Relaxed crystal structures

CdFeO3 (Cm), relaxed in r2SCAN:
{"group": "Cm", "cell": {"a": 9.12, "b": 5.332, "c": 5.26, "beta": 124.97}, "sites": [["Cd", "2a", 0, 0, 0], ["Cd", "2a", 0.4994, 0, 0.4705], ["Fe", "2a", 0.2448, 0, 0.7373], ["Fe", "2a", 0.745, 0, 0.2282], ["O", "2a", 0.5109, 0, 0.8945], ["O", "2a", 0.9974, 0, 0.5822], ["O", "4b", 0.202, 0.2551, 0.4309], ["O", "4b", 0.3088, 0.255, 0.0522]]}

CoVO3 (Pna21), relaxed in r2SCAN:
{"group": "Pna2_1", "cell": {"a": 4.974, "b": 8.785, "c": 9.457}, "sites": [["Co", "4a", 0.1972, 0.1509, 0.579], ["V", "4a", 0.6821, 0.0425, 0.8003], ["Co", "4a", 0.1818, 0.152, 0.0076], ["V", "4a", 0.8219, 0.1642, 0.3135], ["O", "4a", 0.9996, 0.3189, 0.4341], ["O", "4a", 0.5291, 0.4879, 0.4307], ["O", "4a", 0.6355, 0.0047, 0.2148], ["O", "4a", 0.1616, 0.1532, 0.2091], ["O", "4a", 0.8389, 0.1633, 0.6878], ["O", "4a", 0.538, 0.1599, 0.9325]]}

MnCrO3 (Pbcn), relaxed in r2SCAN:
{"group": "Pbcn", "cell": {"a": 9.462, "b": 8.413, "c": 4.991}, "sites": [["Mn", "8d", 0.2295, 0.1037, 0.173], ["Cr", "4c", 0, 0.4098, 0.25], ["Cr", "4c", 0, 0.7778, 0.25], ["O", "8d", 0.1086, 0.4078, 0.913], ["O", "8d", 0.1299, 0.269, 0.4411], ["O", "8d", 0.1305, 0.0624, 0.8678]]}

MnVO3 (Pna21), relaxed in r2SCAN:
{"group": "Pna2_1", "cell": {"a": 5.058, "b": 8.859, "c": 9.682}, "sites": [["Mn", "4a", 0.1987, 0.1416, 0.581], ["V", "4a", 0.6966, 0.0355, 0.7964], ["Mn", "4a", 0.2051, 0.147, 0.0019], ["V", "4a", 0.8097, 0.1662, 0.3102], ["O", "4a", 0.9814, 0.3203, 0.4267], ["O", "4a", 0.5172, 0.4847, 0.4222], ["O", "4a", 0.6228, 0.0102, 0.2143], ["O", "4a", 0.1438, 0.156, 0.2063], ["O", "4a", 0.8373, 0.1582, 0.6808], ["O", "4a", 0.5667, 0.1557, 0.9279]]}

MnVO3 (Pna21), relaxed in r2SCAN:
{"group": "Pna2_1", "cell": {"a": 5.177, "b": 8.828, "c": 9.488}, "sites": [["Mn", "4a", 0.1856, 0.1503, 0.581], ["V", "4a", 0.6851, 0.0328, 0.7955], ["V", "4a", 0.1857, 0.148, -0.0011], ["Mn", "4a", 0.803, 0.1615, 0.3072], ["O", "4a", 0.9674, 0.3258, 0.4167], ["O", "4a", 0.5306, 0.4973, 0.4337], ["O", "4a", 0.6482, -0.0021, 0.2124], ["O", "4a", 0.1437, 0.147, 0.1932], ["O", "4a", 0.8236, 0.1612, 0.6751], ["O", "4a", 0.5244, 0.173, 0.9352]]}
